Relaxed point defects in CdCuAgSiTe4 (I-4)

Each is one defect in a periodic cell, named by the atoms that it adds and removes. Nearby atoms may have rearranged, and its site needn't be the most stable one. Unless it was free, the lattice is the bulk crystal's, which may come from another functional.

Cd in place of one Te atom (Ag6Cd7Cu6Si6Te23, charge -4), relaxed in r2SCAN:
48
Lattice="-9.4622 3.1541 -5.9741 -3.1541 9.4622 5.9741 3.1541 9.4622 -5.9741" pbc="T T T"
Ag -6.85 9.63 -8.868
Ag -6.265 15.898 -8.578
Te -4.644 11.121 -7.704
Te -8.07 7.663 -7.33
Te -7.593 13.967 -7.043
Cd -3.115 9.346 -6.103
Cu -6.101 12.194 -6.029
Cu -6.401 6.342 -5.857
Cd -9.351 15.833 -5.911
Cd -9.341 21.986 -5.897
Cu -6.39 18.692 -5.714
Cd -2.833 14.973 -5.317
Cd -5.481 14.433 -4.896
Te 1.17 7.977 -4.634
Te -1.516 11.079 -4.636
Te -5.002 8.009 -4.517
Te -7.652 11.087 -4.42
Te -7.723 4.789 -4.311
Te -8.03 17.531 -4.133
Ag -3.479 12.898 -3.605
Ag -3.13 6.498 -3.141
Si -6.212 3.192 -2.996
Si 0.043 9.744 -3.01
Ag -9.474 12.635 -2.963
Si -6.541 15.749 -3.035
Si -6.51 9.318 -2.754
Te -4.669 11.002 -1.748
Te -4.544 4.564 -1.639
Te -1.582 8.197 -1.587
Te -1.557 14.268 -1.65
Te -4.749 17.023 -1.637
Te -1.526 1.693 -1.503
Te -10.891 10.707 -1.423
Te -8.024 14.429 -1.374
Te -7.851 7.508 -0.579
Cu -3.123 15.642 -0.158
Cu -3.182 9.615 -0.14
Cd -6.281 12.585 -0.109
Cu -3.103 3.126 -0.028
Cd -0.107 6.496 0.105
Te -4.393 7.816 1.436
Te -8.093 11.026 1.465
Te -1.811 11.069 1.512
Te -4.511 14.189 1.486
Te -1.71 4.659 1.608
Ag -6.26 9.38 2.919
Si -3.082 6.301 3.023
Si -3.191 12.61 2.998

Cd in place of one Te atom (Ag6Cd7Cu6Si6Te23, charge +1, atomic moments summing to 0.6 μB), relaxed in r2SCAN:
48
Lattice="-9.4622 3.1541 -5.9741 -3.1541 9.4622 5.9741 3.1541 9.4622 -5.9741" pbc="T T T"
Ag -6.289 9.465 -8.983
Te -7.895 7.71 -7.487
Te -4.639 11.199 -7.499
Te -7.876 14.038 -7.482
Cu -6.425 12.383 -6.201
Cd -3.092 15.62 -6.021
Cu -6.345 18.893 -5.986
Cu -6.409 6.372 -5.898
Cd -3.103 9.437 -5.896
Te 1.371 7.884 -4.464
Te -1.265 11.041 -4.492
Cd -4.965 14.007 -4.506
Te -7.653 17.313 -4.46
Te -7.691 4.729 -4.421
Te -4.972 7.912 -4.443
Te -7.658 11.125 -4.404
Si -6.281 3.147 -3.022
Ag -3.123 6.341 -3.015
Ag -9.444 6.385 -2.97
Si -6.298 9.492 -2.967
Si 0.037 9.456 -2.969
Ag -3.165 18.905 -2.979
Ag -2.987 12.517 -2.928
Ag -9.5 12.683 -2.927
Si -6.36 15.706 -2.927
Te -4.646 4.467 -1.584
Te -1.613 14.463 -1.554
Te -1.551 1.77 -1.54
Te -7.831 8.1 -1.453
Te -1.599 8.16 -1.513
Te -11.038 10.805 -1.529
Te -4.754 10.941 -1.532
Te -4.766 17.13 -1.518
Te -7.99 14.464 -1.415
Cu -3.081 3.154 -0.04
Cd 0.001 6.382 -0.012
Cu -3.212 9.525 -0.021
Cd -12.593 12.606 -0.007
Cd -6.378 12.677 0.042
Cd -0.049 12.657 0.017
Cu -3.186 15.812 -0.009
Te -1.777 4.761 1.482
Te -4.548 7.877 1.464
Te -8.123 11.004 1.49
Te -1.817 11.049 1.509
Te -4.495 14.205 1.498
Si -3.156 6.33 2.939
Si -3.156 12.633 2.983

Cd in place of one Te atom (Ag6Cd7Cu6Si6Te23, charge -1, atomic moments summing to 0.5 μB), relaxed in r2SCAN:
48
Lattice="-9.4622 3.1541 -5.9741 -3.1541 9.4622 5.9741 3.1541 9.4622 -5.9741" pbc="T T T"
Ag -6.354 9.447 -9.025
Te -4.658 11.182 -7.588
Te -7.95 7.732 -7.47
Te -7.81 14.022 -7.431
Cu -6.4 12.344 -6.209
Cd -3.125 9.439 -5.982
Cu -6.485 6.385 -5.856
Cd -9.434 15.814 -5.942
Cd -2.749 14.735 -5.205
Te 1.357 7.894 -4.505
Te -5.022 7.977 -4.479
Te -1.307 11.04 -4.545
Cd -5.289 13.911 -4.466
Te -7.746 4.749 -4.355
Te -7.707 11.111 -4.431
Te -7.661 17.368 -4.445
Ag -3.033 12.776 -3.207
Ag -3.119 6.463 -3.067
Si -6.265 3.156 -3.035
Si 0.057 9.522 -3.015
Si -6.415 15.661 -2.967
Si -6.348 9.514 -2.941
Ag -9.501 12.731 -2.929
Ag -9.401 6.516 -2.799
Te -4.641 4.553 -1.67
Te -4.711 11.042 -1.66
Te -1.561 1.767 -1.551
Te -4.79 17.119 -1.555
Te -1.59 8.212 -1.531
Te -10.965 10.806 -1.507
Te -1.541 14.469 -1.515
Te -8.05 14.507 -1.359
Te -7.598 8.04 -1.322
Cu -3.124 3.2 -0.082
Cu -9.39 9.355 -0.074
Cu -3.252 9.58 -0.088
Cd -0.075 6.386 0.01
Cd -12.563 12.61 -0.009
Cd -6.365 12.681 -0.019
Cu -3.183 15.824 -0.049
Te -4.544 7.811 1.377
Te -1.79 4.741 1.542
Te -8.11 11.014 1.453
Te -1.837 11.075 1.478
Te -4.51 14.233 1.482
Ag -6.292 9.4 2.936
Si -3.132 6.394 2.962
Si -3.178 12.651 2.969

Cd in place of one Te atom (Ag6Cd7Cu6Si6Te23, charge -3, atomic moments summing to 0.5 μB), relaxed in r2SCAN:
48
Lattice="-9.4622 3.1541 -5.9741 -3.1541 9.4622 5.9741 3.1541 9.4622 -5.9741" pbc="T T T"
Ag -6.688 9.554 -8.977
Ag -6.233 15.91 -8.645
Te -4.662 11.082 -7.668
Te -8.007 7.68 -7.377
Te -7.496 14.06 -6.998
Cu -6.259 12.092 -6.082
Cd -3.158 9.34 -6.017
Cd -9.375 15.828 -5.902
Cu -6.281 18.752 -5.91
Cd -9.413 21.957 -5.902
Cu -6.455 6.317 -5.832
Cd -2.977 15.084 -5.397
Cd -5.488 14.195 -4.744
Te 1.171 7.939 -4.585
Te -1.502 11.044 -4.608
Te -5.038 7.935 -4.437
Te -7.739 11.044 -4.373
Te -7.752 4.715 -4.321
Te -7.853 17.519 -4.276
Ag -3.278 12.964 -3.528
Si -6.242 3.149 -2.989
Ag -3.127 6.453 -3.044
Si 0.077 9.734 -2.972
Si -6.511 15.725 -3.011
Ag -3.13 18.831 -3.003
Ag -9.514 12.684 -2.921
Si -6.397 9.412 -2.792
Te -4.654 11.028 -1.698
Te -4.61 4.531 -1.613
Te -1.584 8.206 -1.556
Te -1.582 14.305 -1.606
Te -4.792 17.035 -1.579
Te -1.534 1.708 -1.495
Te -10.945 10.74 -1.466
Te -8.034 14.457 -1.357
Te -7.627 7.835 -1.029
Cu -3.196 9.594 -0.094
Cd -6.306 12.621 -0.059
Cu -3.165 15.67 -0.118
Cu -3.138 3.114 -0.03
Cd -0.147 6.407 0.055
Te -4.441 7.844 1.445
Te -8.082 11.015 1.477
Te -1.814 11.082 1.513
Te -4.525 14.197 1.516
Te -1.761 4.643 1.602
Si -3.123 6.306 3.001
Si -3.191 12.615 3.007

Cd in place of one Si atom (Ag6Cd7Cu6Si5Te24, charge -2), relaxed in r2SCAN:
48
Lattice="-9.4622 3.1541 -5.9741 -3.1541 9.4622 5.9741 3.1541 9.4622 -5.9741" pbc="T T T"
Cd -6.303 12.612 -11.924
Ag -6.268 9.382 -8.963
Si -3.145 12.556 -8.961
Ag -6.379 15.805 -8.856
Te -7.877 7.655 -7.454
Te -4.68 11.16 -7.507
Te -7.907 13.952 -7.404
Cu -6.257 12.533 -6.05
Cd -3.169 15.693 -6.021
Cu -6.406 6.235 -5.89
Cd -3.065 9.446 -5.942
Te -4.84 14.046 -4.614
Te -7.76 17.457 -4.639
Te -4.989 7.887 -4.499
Te -7.653 11.044 -4.483
Te 1.431 7.897 -4.353
Te -1.313 11.071 -4.413
Te -7.738 4.707 -4.331
Ag -3.125 6.333 -3.063
Si -6.314 9.458 -3
Si 0.025 9.48 -2.971
Ag -3.187 12.575 -3.008
Ag -9.452 12.652 -3.034
Cd -6.298 15.759 -2.974
Si -0.06 15.788 -3.016
Te -4.679 4.501 -1.593
Te -11.093 10.901 -1.628
Te -1.656 14.443 -1.574
Te -1.544 1.815 -1.504
Te -7.891 8.142 -1.494
Te -1.587 8.112 -1.526
Te -4.761 10.83 -1.499
Te -8.037 14.293 -1.368
Te -4.567 17.23 -1.36
Cu -9.546 9.554 -0.107
Cu -3.154 3.171 -0.009
Cd 0.001 6.317 -0.003
Cu -3.177 9.471 -0.013
Cd -6.38 12.616 0.034
Cd -0.032 12.717 -0.047
Cu -3.057 15.822 0.093
Te -1.811 4.752 1.515
Te -4.545 7.879 1.451
Te -8.125 10.963 1.524
Te -1.802 11.07 1.464
Te -4.464 14.183 1.48
Ag -6.255 9.465 3.042
Si -3.132 12.625 2.98

Cd in place of one Si atom (Ag6Cd7Cu6Si5Te24, charge -1, atomic moments summing to 0.7 μB), relaxed in r2SCAN:
48
Lattice="-9.4622 3.1541 -5.9741 -3.1541 9.4622 5.9741 3.1541 9.4622 -5.9741" pbc="T T T"
Cd -6.296 12.618 -11.924
Ag -6.275 9.385 -8.971
Si -3.145 12.564 -8.946
Ag -6.379 15.806 -8.867
Te -7.863 7.659 -7.452
Te -4.681 11.146 -7.505
Te -7.899 13.95 -7.415
Cu -6.259 12.522 -6.052
Cd -9.461 9.474 -5.969
Cd -3.161 15.704 -6.023
Cu -6.411 6.23 -5.883
Cd -3.07 9.44 -5.91
Te -4.862 14.06 -4.629
Te -7.748 17.454 -4.642
Te -4.994 7.881 -4.493
Te -7.657 11.049 -4.477
Te 1.423 7.896 -4.374
Te -1.306 11.072 -4.419
Te -7.737 4.705 -4.328
Ag -3.126 6.327 -3.064
Si -6.311 9.465 -2.998
Si 0.019 9.474 -2.961
Ag -3.194 12.581 -3.031
Ag -9.464 12.652 -3.038
Cd -6.293 15.76 -2.931
Te -4.673 4.502 -1.583
Te -11.089 10.896 -1.62
Te -1.659 14.434 -1.583
Te -1.54 1.813 -1.508
Te -7.891 8.143 -1.504
Te -1.593 8.109 -1.524
Te -4.759 10.849 -1.505
Te -8.05 14.289 -1.369
Te -4.546 17.25 -1.36
Cu -9.543 9.546 -0.106
Cu -3.146 3.164 -0.016
Cu -3.18 9.481 -0.021
Cd -6.386 12.611 0.047
Cd -0.036 12.701 -0.036
Cu -3.053 15.802 0.082
Te -1.812 4.747 1.511
Te -4.54 7.891 1.45
Te -8.134 10.964 1.528
Te -1.807 11.065 1.466
Te -4.468 14.181 1.48
Si -3.208 6.325 2.953
Ag -6.253 9.48 3.021
Si -3.127 12.627 2.989

Si in place of one Te atom (Ag6Cd6Cu6Si7Te23, charge -1, atomic moments summing to 0.5 μB), relaxed in r2SCAN:
48
Lattice="-9.4622 3.1541 -5.9741 -3.1541 9.4622 5.9741 3.1541 9.4622 -5.9741" pbc="T T T"
Ag -6.266 9.458 -8.97
Ag -6.288 15.795 -8.882
Te -7.893 7.681 -7.5
Te -4.738 11.285 -7.472
Te -7.837 13.95 -7.408
Cd -9.443 3.159 -5.971
Cu -6.332 6.321 -5.97
Cd -3.132 9.46 -6.013
Cu -0.034 12.625 -5.992
Cd -9.445 15.821 -6.003
Cu -6.214 12.694 -5.808
Cd -3.296 15.552 -5.618
Te -4.954 7.898 -4.477
Te 1.359 7.877 -4.48
Te -7.665 11.016 -4.458
Si -5.092 14.16 -4.487
Te -7.618 17.312 -4.464
Te -7.661 4.737 -4.435
Te -1.36 11.047 -4.446
Ag -3.343 12.805 -3.246
Si -6.216 15.622 -3.087
Si -6.286 3.16 -2.968
Ag -3.16 6.315 -2.977
Si -6.318 9.439 -2.976
Si 0.036 9.479 -2.984
Ag -9.443 12.636 -2.98
Te -4.722 10.898 -1.598
Te -1.61 14.409 -1.6
Te -1.577 1.799 -1.52
Te -4.758 4.563 -1.484
Te -1.565 8.121 -1.525
Te -11.018 10.812 -1.516
Te -7.895 14.441 -1.508
Te -4.748 17.114 -1.548
Te -7.785 8.051 -1.426
Cu -3.167 9.522 -0.066
Cd -0.014 6.305 0.014
Cu -9.444 9.424 -0.028
Cd -6.336 12.629 -0.02
Cu -3.156 15.778 -0.046
Te -4.475 7.883 1.438
Te -1.795 4.709 1.526
Te -8.111 11.029 1.509
Te -1.793 11.058 1.481
Te -4.506 14.202 1.496
Si -3.147 6.333 2.957
Ag -6.278 9.423 2.973
Si -3.157 12.62 2.967

Si in place of one Ag atom (Ag5Cd6Cu6Si7Te24, charge +3), relaxed in r2SCAN:
48
Lattice="-9.4622 3.1541 -5.9741 -3.1541 9.4622 5.9741 3.1541 9.4622 -5.9741" pbc="T T T"
Ag -6.287 9.479 -8.951
Si -3.144 12.606 -8.846
Te -7.861 7.65 -7.545
Te -7.799 14.108 -7.514
Te -4.75 11.262 -7.442
Cd -9.375 9.464 -6.079
Cu -6.357 6.331 -5.96
Cd -3.128 9.45 -5.99
Cu -6.299 12.676 -5.982
Cu -6.341 18.896 -5.976
Cd -3.164 15.659 -5.86
Cd -9.492 15.859 -5.898
Te -4.934 7.857 -4.485
Te 1.373 7.863 -4.482
Te -7.697 11.07 -4.501
Te -1.365 11.067 -4.466
Te -7.752 4.803 -4.412
Te -4.992 14.158 -4.366
Te -7.655 17.358 -4.425
Si -6.318 9.454 -3.116
Si 0.028 9.478 -3.093
Si -9.443 6.298 -2.989
Ag -3.09 6.354 -2.963
Ag -9.473 12.644 -2.988
Ag -3.206 12.535 -2.941
Si 0.006 15.741 -2.882
Si -6.351 15.769 -2.938
Te -1.591 1.791 -1.617
Te -7.971 8 -1.561
Te -4.674 4.544 -1.479
Te -1.496 8.191 -1.5
Te -4.847 10.719 -1.477
Te -11.011 10.838 -1.493
Te -7.931 14.397 -1.471
Te -1.622 14.389 -1.506
Te -4.721 17.147 -1.547
Cd -0.094 18.92 -0.08
Cu -3.09 3.111 -0.002
Cu -3.186 9.442 -0.018
Cd -6.297 12.652 0.018
Cu -3.182 15.792 -0.026
Te -4.424 7.797 1.505
Te -1.801 11.007 1.463
Te -8.184 11.107 1.498
Te -4.497 14.224 1.503
Te -1.66 4.626 1.557
Ag -6.32 9.445 2.925
Si -3.132 12.618 2.92

Si in place of one Ag atom (Ag5Cd6Cu6Si7Te24, charge +2, atomic moments summing to 0.6 μB), relaxed in r2SCAN:
48
Lattice="-9.4622 3.1541 -5.9741 -3.1541 9.4622 5.9741 3.1541 9.4622 -5.9741" pbc="T T T"
Ag -6.301 9.472 -8.938
Si -3.083 12.538 -8.893
Te -7.875 7.65 -7.5
Te -4.723 11.246 -7.458
Te -7.798 14.087 -7.51
Cu -6.344 6.307 -5.952
Cd -3.141 9.448 -5.966
Cd -9.414 9.47 -6.037
Cu -6.274 12.667 -5.986
Cu -6.349 18.885 -6.005
Cd -3.168 15.67 -5.91
Te -4.943 7.852 -4.469
Te 1.374 7.873 -4.472
Te -7.676 11.067 -4.498
Te -1.354 11.06 -4.464
Te -7.629 4.695 -4.398
Te -4.978 14.173 -4.385
Te -7.661 17.356 -4.431
Si -9.454 6.301 -3.122
Si -6.328 9.444 -3.084
Si 0.035 9.485 -3.061
Ag -3.108 6.334 -2.963
Ag -9.471 12.639 -2.999
Ag -3.179 12.559 -2.947
Si -6.34 15.772 -2.944
Si -0.06 15.812 -2.927
Te -7.972 7.996 -1.569
Te -1.569 1.795 -1.549
Te -4.681 4.511 -1.491
Te -1.515 8.176 -1.511
Te -4.817 10.749 -1.505
Te -11.037 10.846 -1.511
Te -7.919 14.398 -1.486
Te -1.628 14.422 -1.499
Te -4.734 17.141 -1.516
Cu -3.104 3.136 0.013
Cu -3.182 9.452 -0.027
Cd -6.297 12.64 0.012
Cd -0.025 12.696 0.045
Cu -3.189 15.794 0.006
Te -4.518 7.875 1.488
Te -8.11 11.014 1.477
Te -1.808 11.022 1.468
Te -4.502 14.205 1.521
Te -1.8 4.764 1.55
Ag -6.312 9.451 2.966
Si -3.139 12.612 2.955
Cd -3.189 9.47 5.948

Si in place of one Cu atom (Ag6Cd6Cu5Si7Te24, charge +3), relaxed in r2SCAN:
48
Lattice="-9.4622 3.1541 -5.9741 -3.1541 9.4622 5.9741 3.1541 9.4622 -5.9741" pbc="T T T"
Ag -6.36 9.431 -8.974
Te -7.883 7.649 -7.497
Te -4.735 11.206 -7.465
Te -7.863 13.997 -7.487
Cu -6.344 6.324 -5.966
Si -6.309 12.614 -5.973
Cd -3.047 9.364 -5.83
Te -7.704 4.755 -4.479
Te 1.387 7.826 -4.538
Te -4.962 7.862 -4.452
Te -7.716 11.055 -4.462
Te -4.918 14.205 -4.477
Te -7.656 17.376 -4.457
Te -1.254 11.029 -4.431
Si -6.305 3.26 -3.016
Ag -3.142 6.284 -2.983
Ag -9.397 6.359 -2.979
Si 0.012 9.315 -3.036
Si -6.207 9.471 -2.956
Ag -3.113 12.556 -2.992
Ag -9.512 12.668 -2.958
Si -6.422 15.775 -2.93
Te -1.591 14.399 -1.566
Te -4.725 17.095 -1.558
Te -1.574 1.787 -1.543
Te -4.698 4.483 -1.49
Te -1.617 8.125 -1.513
Te -7.898 8.207 -1.531
Te -11.032 10.808 -1.546
Te -4.726 10.885 -1.48
Te -7.928 14.385 -1.456
Cd -6.222 6.4 -0.158
Cd -0.095 6.233 -0.132
Cu -3.098 3.134 -0.006
Cu -9.487 9.508 0.009
Cu -3.198 9.478 0.002
Cu -3.172 15.73 -0.042
Cd -6.336 12.614 0.094
Cd -0.086 12.709 0.112
Te -1.781 4.702 1.525
Te -4.521 7.89 1.509
Te -1.821 11.024 1.5
Te -4.505 14.2 1.514
Te -8.178 11.036 1.581
Si -3.153 6.302 2.952
Ag -6.306 9.471 2.993
Si -3.165 12.611 2.97
Cd -3.143 9.465 5.905

Si in place of one Cu atom (Ag6Cd6Cu5Si7Te24, charge +2, atomic moments summing to 0.6 μB), relaxed in r2SCAN:
48
Lattice="-9.4622 3.1541 -5.9741 -3.1541 9.4622 5.9741 3.1541 9.4622 -5.9741" pbc="T T T"
Ag -6.359 9.435 -8.983
Te -7.941 14.074 -7.578
Te -7.883 7.654 -7.493
Te -4.665 11.178 -7.548
Cu -6.342 6.308 -5.972
Si -6.339 12.606 -5.986
Cd -3.102 9.382 -5.867
Te -7.68 4.728 -4.475
Te 1.362 7.863 -4.508
Te -1.326 11.046 -4.471
Te -7.655 17.369 -4.462
Te -4.974 7.852 -4.449
Te -7.757 10.959 -4.374
Te -4.901 14.251 -4.414
Si -6.267 3.204 -3.038
Ag -3.141 6.293 -2.978
Ag -9.389 6.378 -3.021
Si -0.024 9.39 -3.042
Ag -3.125 12.563 -2.97
Si -6.258 9.424 -2.932
Ag -9.508 12.673 -2.944
Si -6.375 15.802 -2.932
Te -1.567 1.788 -1.54
Te -4.701 4.485 -1.501
Te -7.898 8.136 -1.477
Te -1.605 8.13 -1.512
Te -11.039 10.815 -1.523
Te -4.732 10.845 -1.492
Te -7.902 14.408 -1.475
Te -1.588 14.409 -1.549
Te -4.718 17.119 -1.519
Cd -0.076 6.251 -0.101
Cd -6.228 6.354 -0.082
Cu -3.113 3.127 -0.015
Cu -9.485 9.501 0.01
Cu -3.185 9.478 0.006
Cd -6.303 12.629 0.041
Cu -3.158 15.741 -0.023
Cd -0.067 12.691 0.077
Te -1.803 4.714 1.507
Te -4.505 7.894 1.519
Te -8.11 11.035 1.516
Te -1.811 11.032 1.502
Te -4.498 14.202 1.515
Si -3.15 6.306 2.967
Ag -6.303 9.464 2.993
Si -3.157 12.614 2.971
Cd -3.153 9.464 5.932

Si in place of one Cd atom (Ag6Cd5Cu6Si7Te24, charge +2), relaxed in r2SCAN:
48
Lattice="-9.4622 3.1541 -5.9741 -3.1541 9.4622 5.9741 3.1541 9.4622 -5.9741" pbc="T T T"
Ag -6.267 9.483 -8.993
Si -3.153 12.521 -8.955
Te -7.862 7.709 -7.508
Te -4.748 11.241 -7.452
Te -7.847 13.994 -7.488
Cu -6.376 6.275 -6.014
Cd -3.205 9.386 -5.95
Cu -6.331 12.61 -5.952
Cd -9.43 15.776 -5.967
Cd -3.189 15.774 -5.985
Cu -0.003 12.588 -5.945
Te -7.772 4.61 -4.586
Te 1.488 7.986 -4.579
Te -1.394 11.028 -4.478
Te -4.959 14.185 -4.466
Te -7.643 17.348 -4.457
Te -5.037 7.821 -4.449
Te -7.698 11.051 -4.442
Ag -9.472 6.296 -3.039
Ag -3.163 6.311 -2.998
Si -6.353 9.446 -2.995
Si 0.023 9.547 -3.003
Ag -3.186 12.602 -2.987
Si -6.295 15.762 -2.988
Si -0.088 15.785 -3.001
Ag -9.457 12.635 -2.946
Ag -3.111 18.903 -2.929
Te -1.531 8.104 -1.594
Te -4.738 4.493 -1.545
Te -7.961 8.104 -1.537
Te -4.743 10.784 -1.531
Te -7.869 14.415 -1.499
Te -1.585 14.383 -1.519
Te -4.727 17.119 -1.488
Te -1.453 1.695 -1.377
Te -11.132 10.941 -1.4
Cu -3.135 9.441 -0.063
Cd -0.004 6.335 -0.006
Cu -9.463 9.512 0.027
Si -12.61 12.603 -0.007
Cd -6.246 12.64 -0.027
Cu -3.099 15.789 -0.006
Te -1.82 4.782 1.519
Te -4.517 7.915 1.472
Te -8.034 11.032 1.525
Te -1.774 11 1.475
Te -4.449 14.194 1.546
Si -3.052 12.603 2.962

Cd in place of one Cu atom (Ag12Cd13Cu11Si12Te48, charge +1), relaxed in r2SCAN:
96
Lattice="-9.4622 -9.4622 -5.9741 9.4622 -9.4622 -5.9741 6.3081 -6.3081 11.9482" pbc="T T T"
Te 1.805 -17.355 -10.46
Ag 0.066 -15.704 -9.027
Te 1.692 -20.431 -7.629
Te -4.75 -13.964 -7.508
Te 1.582 -13.963 -7.482
Cd 3.221 -15.717 -6.03
Cu -6.303 -12.619 -5.978
Cu 0.009 -12.622 -5.964
Cu 6.316 -12.623 -5.981
Cd 3.142 -9.508 -5.977
Te 4.969 -20.5 -4.464
Te -1.345 -14.191 -4.457
Te -4.921 -11.042 -4.497
Te 7.662 -11.03 -4.48
Te -1.356 -7.886 -4.465
Te 4.922 -7.886 -4.497
Te 4.968 -14.176 -4.443
Te 1.352 -11.056 -4.446
Te 1.508 -17.236 -4.317
Ag 9.397 -12.696 -3.062
Si 6.311 -15.785 -2.989
Ag -3.159 -12.618 -2.983
Ag 3.144 -12.624 -2.98
Si -0.006 -9.467 -2.99
Si 6.257 -9.478 -3.042
Si -6.257 -9.448 -3.044
Ag -3.152 -6.31 -2.992
Ag 3.14 -6.317 -2.995
Ag 3.226 -18.99 -2.909
Si -0.014 -15.723 -2.924
Te 7.762 -7.954 -1.65
Te 4.73 -23.431 -1.518
Te -1.566 -17.128 -1.491
Te 4.748 -17.121 -1.488
Te 1.577 -14.394 -1.468
Te 7.891 -14.441 -1.507
Te -1.58 -10.822 -1.518
Te 4.724 -10.807 -1.514
Te -4.723 -8.124 -1.518
Te 1.567 -8.111 -1.525
Te -1.58 -4.514 -1.515
Cd 6.241 -12.687 -0.058
Cd 6.328 -18.93 0.005
Cu 3.159 -15.779 0.014
Cu 9.47 -15.788 0.012
Cd -0.013 -12.593 0.029
Cu -3.147 -9.467 -0.011
Cu 3.141 -9.457 -0.018
Cd 9.458 -9.462 0.002
Cd -0.014 -6.324 -0.015
Cd 6.236 -6.246 0.066
Te 4.501 -20.495 1.487
Te 8.108 -17.35 1.524
Te 1.797 -17.345 1.519
Te -1.8 -14.195 1.518
Te 4.494 -14.211 1.538
Te 10.811 -14.207 1.52
Te 1.803 -11.024 1.516
Te -1.801 -7.896 1.51
Te 4.486 -7.895 1.514
Te 1.803 -4.753 1.483
Te 7.949 -11.158 1.654
Si 3.158 -18.925 2.983
Si 9.472 -18.928 2.984
Ag -0.005 -15.774 2.99
Ag 6.304 -15.785 2.995
Ag 12.623 -15.777 2.998
Si 9.474 -12.671 3.04
Si -3.147 -12.621 2.993
Si 3.143 -12.608 2.993
Ag -0.003 -9.462 2.987
Si 3.14 -6.31 2.996
Ag 6.233 -9.403 3.065
Te 4.739 -17.592 4.462
Te 11.047 -17.583 4.457
Te 1.572 -13.972 4.453
Te 7.875 -14.002 4.485
Te -1.576 -11.261 4.454
Te 4.709 -11.269 4.488
Te 11.023 -11.269 4.477
Te 1.571 -7.67 4.465
Te 4.748 -4.977 4.453
Cd 3.177 -15.759 5.942
Cu -0.002 -12.613 5.955
Cu 6.306 -12.621 5.968
Cu 12.618 -12.623 5.962
Cd 3.142 -9.458 5.993
Cd 9.459 -9.469 6.01
Cu 6.316 -6.318 5.989
Cd 3.214 -3.216 6.032
Te 1.348 -11.053 7.486
Te 7.649 -11.047 7.487
Te 4.951 -7.887 7.491
Si 6.304 -9.465 8.965
Te 7.886 -8.118 10.434
Cd 6.312 -6.312 11.92

Cd in place of one Ag atom (Ag11Cd13Cu12Si12Te48, charge +1), relaxed in r2SCAN:
96
Lattice="-9.4622 -9.4622 -5.9741 9.4622 -9.4622 -5.9741 6.3081 -6.3081 11.9482" pbc="T T T"
Te 1.809 -17.385 -10.481
Cd -0.001 -15.77 -8.953
Te 1.574 -20.292 -7.481
Te -4.738 -13.976 -7.484
Te 1.622 -13.964 -7.439
Cu 0.015 -18.936 -5.97
Cu -0.002 -12.616 -5.954
Cu 6.315 -12.626 -5.975
Cd -3.15 -9.445 -5.96
Cd 3.187 -15.814 -5.912
Te 4.957 -20.498 -4.469
Te 7.669 -11.052 -4.459
Te -4.962 -11.025 -4.462
Te 1.364 -11.039 -4.455
Te -1.349 -7.876 -4.462
Te 4.947 -7.876 -4.476
Te 1.347 -17.357 -4.446
Te -1.349 -14.188 -4.444
Te 4.958 -14.183 -4.447
Ag 3.162 -18.937 -2.983
Si 0.003 -15.771 -2.965
Si 6.318 -15.773 -2.985
Ag -3.162 -12.605 -2.977
Ag 3.155 -12.613 -2.971
Ag 9.461 -12.633 -2.978
Si -6.301 -9.478 -2.952
Si -0.002 -9.459 -2.986
Si 6.29 -9.47 -3.022
Ag -3.146 -6.306 -2.988
Ag 3.142 -6.313 -2.99
Te 4.733 -23.428 -1.525
Te -1.578 -17.126 -1.505
Te 4.726 -17.121 -1.519
Te 1.585 -14.423 -1.499
Te 7.888 -14.427 -1.503
Te -1.573 -10.816 -1.515
Te 4.749 -10.804 -1.507
Te -4.724 -8.103 -1.516
Te 1.571 -8.106 -1.516
Te 7.844 -8.123 -1.466
Te -1.572 -4.512 -1.511
Cd 6.349 -18.891 -0.051
Cu 3.167 -15.776 0.013
Cu 9.473 -15.776 0.007
Cd 0.006 -12.613 0.002
Cd 6.312 -12.626 0.007
Cu -3.15 -9.464 -0.01
Cu 3.151 -9.458 -0.016
Cd 0.001 -6.311 0.005
Cu 3.16 -3.164 0.014
Cd 6.273 -6.273 0.064
Te 4.497 -20.461 1.471
Te 1.813 -17.359 1.514
Te 8.102 -17.337 1.52
Te -1.793 -14.194 1.51
Te 4.509 -14.192 1.52
Te 10.823 -14.199 1.518
Te 1.804 -11.033 1.506
Te 8.106 -11.041 1.516
Te -1.801 -7.89 1.509
Te 4.5 -7.9 1.52
Te 1.801 -4.736 1.518
Si 3.15 -18.904 3.028
Si 9.481 -18.921 2.953
Ag 0.001 -15.773 2.986
Ag 6.304 -15.759 2.994
Ag 12.613 -15.781 2.988
Si -3.149 -12.616 2.973
Si 3.155 -12.607 2.987
Si 9.47 -12.618 2.985
Ag 0.009 -9.457 2.979
Ag 6.31 -9.465 2.991
Si 3.157 -6.308 2.997
Te -1.573 -11.265 4.447
Te 4.743 -17.566 4.48
Te 11.03 -17.59 4.463
Te 1.58 -13.974 4.454
Te 7.887 -13.962 4.457
Te 4.73 -11.261 4.46
Te 11.034 -11.255 4.461
Te 1.578 -7.665 4.463
Te 4.741 -4.96 4.463
Cd 9.451 -15.771 5.958
Cu 0.001 -12.607 5.954
Cu 6.307 -12.613 5.961
Cu 12.615 -12.623 5.956
Cd 3.164 -9.457 5.963
Cd 9.453 -9.466 5.983
Cu 6.315 -6.315 5.985
Cd 3.167 -3.169 5.983
Te 1.36 -11.051 7.475
Te 7.658 -11.046 7.485
Te 4.953 -7.887 7.493
Si 6.309 -9.468 8.961
Te 7.9 -8.123 10.431
Cd 6.275 -6.348 11.892
